Relaxed surfaces of P2Be3O8 (R3)

Miller indices refer to the conventional cell with roughly a = 12.4 Å, c = 8.2 Å. A slab's termination, or an adsorbate's site, needn't be the most stable one. Unless it was free, the lattice is the bulk crystal's, which may come from another functional.

A (11-20) slab (18 Be, 48 O and 12 P atoms), relaxed in r2SCAN with the first 37 atoms held:
78
Lattice="7.7166 0 0 2.9341 7.7016 0 0 0 28.046" pbc="T T F"
O 4.371 4.977 11.086
O 5.315 7.616 11.246
O 3.247 2.316 11.36
Be 3.785 3.657 12.036
Be 4.791 6.26 12.067
P 2.832 1.118 12.167
P 6.418 2.691 12.3
Be 5.524 0.101 12.351
Be 7.496 5.183 12.354
O 7.54 3.62 12.669
O 6.703 1.208 12.766
O 2.697 4.358 12.915
O 8.742 6.252 12.896
O 4.083 0.61 12.999
O 3.47 6.741 12.968
O 1.714 1.37 13.134
O 5.103 3.161 13.053
O 6.017 5.753 13.065
Be 0.406 0.641 13.549
P 2.382 5.71 13.487
Be 3.916 0.667 14.728
Be 4.928 3.268 14.7
P 5.984 5.796 14.65
O 2.328 5.736 14.981
O 7.789 0.716 15.076
O 3.625 2.322 15.136
O 4.779 4.881 15.105
O 7.239 5.144 15.15
O 5.801 7.223 15.088
O 1.276 3.197 15.306
O 5.314 0.421 15.385
O 6.307 2.721 15.467
P 6.549 1.182 15.771
Be 7.617 3.774 15.776
Be 3.422 5.372 16.038
P 2.456 2.742 16.105
O 3.053 3.961 16.927
O 0.634 1.49 6.737
P 0.707 1.851 8.145
O 8.216 3.326 8.553
O 5.439 4.498 8.784
Be 10.263 7.107 8.831
O 7.118 0.96 8.879
Be 9.21 4.41 8.855
O 8.969 6.116 8.938
O 1.858 1.319 8.996
O 6.653 7.145 9.006
O 2.942 4.231 9.189
O 3.939 6.536 9.197
P 4.249 4.955 9.479
Be 5.206 7.641 9.468
P 7.756 6.598 9.84
Be 6.141 1.395 9.96
O 5.467 0.103 10.685
O 6.12 2.626 10.824
O 7.436 5.499 10.809
O 2.152 1.598 17.043
O 3.819 6.43 17.096
O 6.701 1.187 17.334
O 7.546 3.834 17.476
O 8.466 6.204 17.781
Be 6.742 2.594 18.003
Be 2.647 1.125 18.412
P 8.132 4.933 18.524
P 3.975 6.588 18.589
Be 9.08 7.462 18.555
Be 3.042 3.913 18.654
O 5.176 7.457 18.949
O 3.417 2.334 19.111
O 4.248 5.079 19.139
O 5.793 2.944 19.156
O 9.332 4.266 19.165
O 2.729 7.124 19.253
O 5.1 0.56 19.406
Be 5.661 4.496 19.494
O 7.006 5.156 19.526
P 4.752 1.935 19.925
O 4.707 2.297 21.33

A (3-1-21) slab (27 Be, 72 O and 18 P atoms), relaxed in r2SCAN with the first 49 atoms held:
117
Lattice="7.7166 0 0 0.5428 13.1323 0 0 0 24.6861" pbc="T T F"
Be 5.813 1.892 10.209
O 2.712 8.141 10.195
O 5.445 0.227 10.321
O 0.476 3.972 10.254
Be 1.525 5.151 10.482
Be 5.105 10.252 10.541
O 8.022 9.261 10.643
O 2.924 12.92 10.724
O 5.398 5.029 10.811
Be 2.4 11.336 10.801
O 2.923 4.622 10.944
O 3.625 10.416 11.438
O 6.351 10.935 11.526
P 4.158 5.108 11.645
O 1.233 6.413 11.628
O 6.108 2.377 11.655
Be 2.537 7.452 11.695
P 7.707 10.177 11.788
O 1.079 11.332 11.822
Be 6.067 12.559 11.784
O 3.247 1.846 11.966
P 2.832 0.408 12.106
O 3.916 6.606 12.11
O 6.602 7.102 12.194
O 4.626 12.698 12.597
O 6.703 0.203 12.676
P 7.781 6.321 12.68
O 2.387 8.679 12.818
Be 5.226 7.386 12.881
P 3.593 9.7 12.853
P 6.418 1.729 12.971
O 4.371 4.318 12.99
O 7.472 4.886 12.993
O 4.848 8.889 12.982
O 1.714 0.17 13.076
O 7.653 9.49 13.116
Be 0.949 12.464 13.095
Be 3.785 2.704 13.198
O 7.54 2.371 13.738
O 5.103 1.784 13.858
Be 1.031 8.667 13.872
O 3.41 10.747 13.916
O 0.662 7.002 13.983
Be 4.459 11.926 14.145
Be 7.496 3.895 14.204
O 2.697 2.903 14.305
O 5.315 6.563 14.386
Be 4.791 4.979 14.463
O 0.615 11.804 14.474
O 5.232 2.635 6.869
O 2.698 11.29 6.913
O 7.852 6.024 7.125
Be 7.276 4.609 7.442
O 8.009 10.795 7.689
O 0.525 3.449 7.765
P 4.826 3.425 8.04
O 3.53 4.262 7.965
O 3.749 8.79 7.963
Be 6.664 11.237 8.015
P 1.71 11.35 7.965
O 6.556 12.897 7.96
O 5.932 4.602 8.251
O 0.901 8.185 8.292
Be 7.325 0.572 8.381
P 0.482 6.742 8.423
O 3.567 0.211 8.499
Be 3.196 5.593 8.545
O 1.463 12.902 8.464
O 1.735 5.932 9.039
P 5.379 12.801 8.991
O 4.339 6.591 9.073
O 5.427 11.228 9.124
Be 2.197 0.598 9.179
P 0.667 2.912 9.178
P 4.03 8.143 9.24
O 7.22 1.795 9.323
O 1.92 2.086 9.343
O 4.778 2.634 9.369
Be 5.779 5.727 9.417
O 7.086 6.577 9.443
O 2.06 10.673 9.372
Be 1.456 9.004 9.517
O 5.135 8.774 10.112
O 5.849 11.403 14.502
O 5.984 4.07 15.139
O 3.592 0.061 15.201
O 1.004 4.551 15.196
Be 4.911 1.036 15.284
O 1.528 9.201 15.286
P 7.064 11.818 15.289
P 2.367 3.839 15.426
O 3.428 5.021 15.403
Be 0.671 6.168 15.43
O 6.293 0.215 15.723
O 6.104 8.628 15.742
P 5.819 7.129 15.799
O 1.218 0.676 15.904
Be 2.733 10.28 15.892
Be 7.533 1.182 16.078
O 7.065 6.366 16.19
P 3.024 13.109 16.333
O 4.748 2.212 16.362
Be 3.377 6.255 16.362
O 1.938 6.91 16.376
O 7.198 10.97 16.547
O 2.817 11.629 16.548
P 5.884 3.348 16.562
Be 7.054 9.448 16.64
O 7.178 2.538 16.656
P 1.709 8.448 16.676
O 2.398 3.251 16.821
O 4.661 6.882 16.759
O 2.978 9.152 17.081
Be 3.426 2.167 17.202
O 3.052 0.712 17.543
O 0.445 8.656 17.46
O 5.451 4.191 17.673

A (21-31) slab (27 Be, 72 O and 18 P atoms), relaxed in r2SCAN with the first 42 atoms held:
117
Lattice="7.7166 0 0 -0.5428 13.1323 0 0 0 24.5669" pbc="T T F"
Be 5.189 10.918 10.422
Be 0.488 5.573 10.482
Be 7.183 0.323 10.735
Be 1.994 8.06 10.659
O 1.149 11.207 10.891
O 6.762 1.918 10.988
O 1.844 6.448 11.069
O 6.496 10.475 11.134
O 4.305 6.195 11.155
Be 2.59 11.963 11.219
O 3.769 10.792 11.38
O 2.147 1.604 11.463
O 7.11 5.755 11.585
P 3.05 5.86 11.905
P -0.102 11.156 11.864
O 2.169 8.937 12.056
O 7.163 12.652 12.102
O 2.867 4.397 12.198
P 6.549 2.611 12.387
O 5.314 3.463 12.365
P 3.484 9.709 12.496
O 4.606 8.716 12.612
O -0.237 7.95 12.748
O 2.51 12.749 12.691
P 2.456 1.08 12.835
O 0.072 3.351 12.777
P 7.164 6.489 12.887
Be 3.916 3.559 13.06
O 0.312 10.485 13.144
Be 0.851 8.985 13.188
O 3.083 6.651 13.279
O 6.307 1.401 13.386
O 3.625 1.91 13.488
Be 7.617 0.328 13.615
Be 4.562 7.491 13.633
O 5.808 6.293 13.665
O 1.276 1.059 13.754
O 0.536 5.828 13.834
O 3.174 10.455 13.759
Be 0.406 4.143 14.084
Be 2.879 11.93 14.145
Be 4.928 1.285 14.321
O 6.429 5.221 7.139
O 4.085 4.245 7.234
O 4.081 8.684 7.367
O 1.348 12.969 7.419
O 1.176 4.335 7.611
Be 5.237 7.642 7.574
O 6.477 12.942 7.609
O 6.731 8.165 7.748
Be 0.068 5.393 7.754
Be 6.609 1.309 7.926
O 4.104 12.405 7.915
P 5.155 4.89 7.987
Be 5.455 11.632 8.03
P 0.214 12.581 8.236
O 7.412 2.493 8.441
O 4.763 6.412 8.451
O -0.084 11.096 8.544
P 3.658 9.39 8.643
O 2.432 10.256 8.619
P 1.065 3.342 8.748
O 5.253 1.494 8.805
O 2.169 2.336 8.915
O 0.178 6.389 9.04
O 4.94 10.31 8.955
P 4.694 0.101 9.172
P 7.232 7.809 9.151
O 5.595 4.194 9.307
Be 1.021 10.292 9.373
O 0.691 0.247 9.628
Be 6.224 2.837 9.59
O 0.713 8.682 9.696
O 3.466 8.328 9.782
O 3.412 0.03 10.001
Be 2.082 1.192 9.977
O 0.722 4.073 10.035
Be 4.711 7.069 9.973
O 6.093 7.854 10.124
O 5.289 12.596 10.103
Be 1.835 6.71 14.38
O 4.115 4.446 14.538
O 1.416 8.304 14.606
O 1.76 3.701 14.71
O 6.74 12.341 14.674
O 4.346 12.809 14.707
Be 5.587 5.23 14.991
O 4.38 7.915 15.131
O 6.777 4.078 15.205
O 2.009 12.397 15.344
O 5.21 2.183 15.518
P 2.85 4.391 15.481
P 5.537 12.287 15.588
O 2.339 5.877 15.705
O 0.025 9.825 16.046
O 5.121 10.82 16.041
P 1.258 8.936 16.073
P 6.415 2.91 16.22
O 5.577 6.07 16.283
O -0.042 2.08 16.366
O 2.53 9.681 16.375
Be 6.264 9.69 16.402
P 4.863 7.395 16.507
O 3.216 3.79 16.795
Be 3.521 10.74 16.751
P 2.156 12.957 16.787
O 3.347 1.192 16.907
Be 4.185 2.506 16.896
O 5.814 13.057 16.855
Be 0.043 0.645 16.957
Be 2.352 6.816 17.002
O 1.128 7.736 17.001
O 5.762 8.472 17.113
O 0.742 13.029 17.376
O 5.677 3.229 17.495
O 3.706 7.192 17.494
O 3.061 11.946 17.527

A (10-11) slab (18 Be, 48 O and 12 P atoms), relaxed in r2SCAN with the first 31 atoms held:
78
Lattice="7.7166 0 0 -2.3912 7.3367 0 0 0 26.8857" pbc="T T F"
Be 5.732 5.467 11.112
O 4.312 6.431 11.184
O 3.247 0.873 11.389
O 6.108 1.488 11.385
O -0.678 6.203 11.514
Be 1.525 4.478 11.753
O 2.923 3.789 11.889
O 5.398 4.207 11.977
P 6.418 0.27 12.202
P 4.158 3.86 12.739
Be 3.785 1.002 12.885
O 2.712 7.212 12.997
O 7.54 0.443 13.186
O 1.233 4.999 13.375
O 4.371 2.503 13.51
O -0.245 2.995 13.796
O 2.697 0.622 13.943
O 3.916 4.926 13.889
Be 2.537 5.866 13.952
P 0.064 4.394 14.241
O -1.115 5.314 14.21
Be -0.22 1.532 14.351
Be 5.226 5.216 14.947
Be 4.791 2.341 15.117
O 6.017 1.226 15.209
P 2.382 0.844 15.394
O 1.026 1.631 15.545
O 2.387 6.368 15.538
O 0.662 4.334 15.711
O 5.315 3.752 15.841
O 4.848 6.468 15.785
O 6.09 0.896 6.931
O 2.178 6.214 7.209
O 4.932 4.266 7.276
O 3.627 1.162 7.457
P 4.862 0.317 7.607
O 0.928 0.279 7.725
Be -0.337 1.1 7.724
Be 2.124 4.976 8.065
Be 2.294 1.009 8.274
O 0.836 4.225 8.419
Be -1.185 6.403 8.589
P 4.75 4.255 8.723
O -0.463 2.15 9.005
O 3.339 4.933 9.134
O 5.323 0.284 9.182
O 2.003 2.207 9.239
O 0.145 6.953 9.31
P 0.772 3.054 9.423
O 5.771 5.303 9.436
O 4.839 2.986 9.54
Be 5.821 1.816 9.817
Be 3.109 6.236 10.039
P 0.474 6.866 10.803
O 0.573 3.554 10.857
O 1.721 5.91 10.915
O 3.492 1.794 16.031
P 3.589 7.23 16.033
O -0.074 6.96 16.299
Be 1.033 5.814 16.432
Be 0.835 2.959 16.527
O -0.632 2.643 17.303
P 5.802 3.588 17.322
O 5.847 0.254 17.506
Be 3.363 2.275 17.633
O 2.026 3.193 17.61
Be 6.863 1.261 18.025
O -1.487 4.879 17.95
O 1.175 5.504 17.974
O 4.774 2.79 18.076
O 2.961 1.076 18.727
P 1.856 4.307 18.782
O 0.396 0.863 18.852
Be -0.254 5.075 18.929
P 1.749 0.326 19.079
O 3.125 4.564 19.445
O 0.595 3.928 19.59
O -0.541 6.407 19.839
